Relaxed surfaces of Zr6OsRe2 (Cmcm)

Miller indices refer to the conventional cell with roughly a = 10.0 Å, b = 14.5 Å, c = 4.8 Å. A slab's termination, or an adsorbate's site, needn't be the most stable one. Unless it was free, the lattice is the bulk crystal's, which may come from another functional.

A (001) slab (6 Os, 12 Re and 36 Zr atoms), relaxed in r2SCAN:
54
Lattice="8.8511 0 0 -3.1779 8.2609 0 0 0 27.0516" pbc="T T F"
Zr 0.226 5.923 7.212
Zr 5.305 0.428 7.269
Zr 7.178 3.156 7.269
Zr 1.71 0.845 7.618
Zr 3.623 3.59 7.614
Zr 5.498 6.362 7.618
Os 7.863 0.679 7.843
Re 0.888 3.45 7.813
Re 2.772 6.194 7.813
Zr 5.588 2.241 9.791
Zr -1.348 4.99 9.775
Zr 0.532 7.728 9.775
Re 2.834 2.086 9.898
Re 4.744 4.867 9.898
Os -2.229 7.609 9.917
Zr -0.02 2.042 10.027
Zr 1.873 4.792 10.013
Zr 3.76 7.547 10.027
Zr 5.145 0.529 12.316
Zr 1.882 0.742 12.311
Zr 7.027 3.269 12.316
Zr 3.764 3.494 12.315
Zr 0.082 6.022 12.312
Zr 5.656 6.239 12.311
Os 7.896 0.656 12.382
Re 0.913 3.409 12.378
Re 2.82 6.185 12.378
Zr 0.017 2.022 14.741
Re 2.854 2.076 14.673
Zr 5.591 2.239 14.74
Zr 1.909 4.767 14.736
Re 4.76 4.852 14.673
Zr -1.353 4.992 14.735
Zr 3.792 7.519 14.741
Os -2.223 7.605 14.67
Zr 0.528 7.732 14.735
Zr 1.913 0.714 17.025
Zr 3.8 3.469 17.038
Zr 5.693 6.219 17.025
Os 7.902 0.652 17.135
Re 0.929 3.394 17.153
Re 2.84 6.175 17.153
Zr 5.141 0.533 17.277
Zr 7.022 3.271 17.277
Zr 0.085 6.02 17.261
Re 2.901 2.067 19.238
Re 4.785 4.811 19.238
Os -2.19 7.582 19.208
Zr 0.175 1.899 19.433
Zr 2.05 4.671 19.438
Zr 3.963 7.416 19.433
Zr 5.447 2.338 19.84
Zr -1.505 5.105 19.782
Zr 0.368 7.833 19.782

A (021) slab (6 Os, 12 Re and 36 Zr atoms), relaxed in r2SCAN:
54
Lattice="10.0214 0 0 -5.0107 8.7449 0 0 0 26.2823" pbc="T T F"
Zr 0 4.795 7.723
Zr 3.334 4.813 7.736
Zr 6.687 4.813 7.736
Zr -3.354 8.004 8.205
Zr 0 7.988 8.18
Zr 3.354 8.004 8.205
Re -1.68 3.231 9.015
Re 1.68 3.231 9.015
Os 5.011 3.27 9.05
Re -1.682 6.368 9.488
Re 1.682 6.368 9.488
Os 5.011 6.377 9.508
Zr 0 1.25 9.808
Zr 3.366 1.241 9.807
Zr 6.655 1.241 9.807
Zr 0 4.492 10.894
Zr 3.343 4.494 10.907
Zr 6.678 4.494 10.907
Zr -3.334 7.692 11.505
Zr 0 7.687 11.498
Zr 3.334 7.692 11.505
Zr 1.672 2.134 12.232
Zr 8.349 2.134 12.232
Zr 5.011 2.116 12.253
Re -1.684 5.801 12.856
Re 1.684 5.801 12.856
Os 5.011 5.81 12.852
Os 0 0.277 13.43
Re 3.326 0.286 13.426
Re 6.695 0.286 13.426
Zr 0 3.972 14.029
Zr 3.339 3.954 14.051
Zr 6.683 3.954 14.051
Zr -3.334 7.141 14.777
Zr 0 7.145 14.784
Zr 3.334 7.141 14.777
Zr 1.667 1.593 15.375
Zr 5.011 1.595 15.388
Zr 8.354 1.593 15.375
Zr -1.645 4.847 16.475
Zr 1.645 4.847 16.475
Zr 5.011 4.838 16.474
Re -1.682 8.464 16.794
Re 1.682 8.464 16.794
Os 5.011 8.455 16.774
Os 0 2.817 17.232
Re 3.331 2.857 17.267
Re 6.69 2.857 17.267
Zr -3.354 6.828 18.077
Zr 0 6.844 18.102
Zr 3.354 6.828 18.077
Zr 1.676 1.274 18.546
Zr 8.345 1.274 18.546
Zr 5.011 1.293 18.56

A (010) slab (4 Os, 8 Re and 24 Zr atoms), relaxed in r2SCAN:
36
Lattice="4.8206 0 0 0 10.0214 0 0 0 28.9323" pbc="T T F"
Zr 3.615 0 7.674
Zr 3.615 3.353 7.676
Zr 3.615 6.669 7.676
Zr 1.205 0 9.685
Re 3.615 1.683 9.661
Zr 1.205 3.341 9.67
Os 3.615 5.011 9.673
Zr 1.205 6.68 9.67
Re 3.615 8.338 9.661
Re 1.205 1.684 11.929
Os 1.205 5.011 11.947
Re 1.205 8.338 11.929
Zr 3.615 0 11.978
Zr 3.615 3.342 11.979
Zr 3.615 6.679 11.979
Zr 1.205 0 14.125
Zr 1.205 3.344 14.144
Zr 1.205 6.677 14.144
Zr 3.615 1.666 14.788
Zr 3.615 5.011 14.808
Zr 3.615 8.355 14.788
Os 3.615 0 16.985
Zr 1.205 1.669 16.954
Re 3.615 3.327 17.004
Zr 1.205 5.011 16.955
Re 3.615 6.694 17.004
Zr 1.205 8.353 16.954
Zr 3.615 5.011 19.247
Os 1.205 0 19.259
Zr 3.615 1.67 19.263
Re 1.205 3.328 19.271
Re 1.205 6.694 19.271
Zr 3.615 8.352 19.263
Zr 1.205 1.658 21.256
Zr 1.205 5.011 21.258
Zr 1.205 8.364 21.256

A (331) slab (10 Os, 20 Re and 60 Zr atoms), relaxed in r2SCAN:
90
Lattice="8.8511 0 0 3.1779 16.655 0 0 0 24.9037" pbc="T T F"
Zr 8.327 4.797 7.52
Zr 6.493 10.341 7.486
Zr 4.556 15.894 7.501
Zr 3.301 2.099 7.676
Zr 10.254 7.648 7.689
Zr 8.363 13.184 7.683
Zr 8.64 1.838 7.775
Zr 4.952 4.81 7.804
Zr 6.776 7.407 7.769
Zr 3.073 10.352 7.797
Zr 4.888 12.948 7.795
Zr 10.031 15.881 7.798
Re 5.999 2.031 7.875
Os 2.101 4.996 7.91
Re 9.102 10.496 7.865
Re 11.084 13.129 7.893
Re 7.186 16.063 7.86
Os 4.099 7.635 7.951
Zr 1.295 3.503 9.864
Zr 8.26 9.047 9.892
Zr 6.383 14.597 9.876
Re 4.088 3.451 10.045
Re 6.043 6.19 10.047
Re 7.934 0.632 10.073
Zr 5.07 0.683 10.067
Zr 6.936 3.406 10.093
Zr 3.184 6.245 10.085
Os 2.191 9.018 10.052
Zr 5.046 8.966 10.091
Os 4.135 11.744 10.079
Zr 6.891 11.682 10.146
Zr 10.138 11.789 10.074
Zr 3.152 14.512 10.092
Re 9.155 14.543 10.065
Zr 1.836 0.57 10.161
Zr 8.773 6.127 10.172
Zr 3.287 2.175 12.304
Zr 10.227 7.73 12.311
Zr 8.346 13.268 12.326
Zr 5.123 4.873 12.425
Zr 3.229 10.428 12.434
Re 6.026 10.399 12.434
Os 4.132 15.937 12.446
Zr 10.176 15.978 12.415
Zr 8.8 2.041 12.47
Re 6.003 2.07 12.47
Re 7.934 4.824 12.451
Re 4.095 7.645 12.453
Zr 6.906 7.596 12.479
Zr 5.031 13.146 12.489
Os 11.075 13.188 12.457
Zr 1.802 4.739 12.593
Zr 8.742 10.295 12.6
Zr 6.861 15.856 12.578
Zr 3.256 6.342 14.732
Zr 10.193 11.899 14.742
Zr 1.891 0.68 14.829
Os 7.894 0.725 14.825
Zr 5.138 0.787 14.758
Zr 6.983 3.503 14.813
Zr 8.845 6.224 14.819
Zr 5.093 9.063 14.811
Re 4.095 11.838 14.83
Zr 6.959 11.786 14.837
Zr 3.204 14.612 14.812
Re 6.052 14.581 14.839
Os 0.987 3.451 14.852
Re 5.986 6.279 14.857
Re 7.941 9.018 14.859
Zr 3.769 3.422 15.012
Zr 1.883 8.966 15.039
Zr 8.824 14.527 15.027
Re 2.927 1.974 17.038
Os 7.93 4.834 16.953
Os 9.928 7.474 16.993
Re 6.03 10.438 17.029
Re 8.021 13.062 17.044
Re 4.123 15.995 17.011
Zr 8.956 2.117 17.106
Zr 5.253 5.062 17.135
Zr 7.077 7.659 17.099
Zr 3.389 10.632 17.129
Zr 5.175 13.243 17.106
Zr 10.319 16.176 17.109
Zr 1.775 4.821 17.214
Zr 8.728 10.37 17.228
Zr 6.844 15.94 17.221
Zr 5.536 2.128 17.417
Zr 3.702 7.672 17.384
Zr 10.651 13.23 17.402
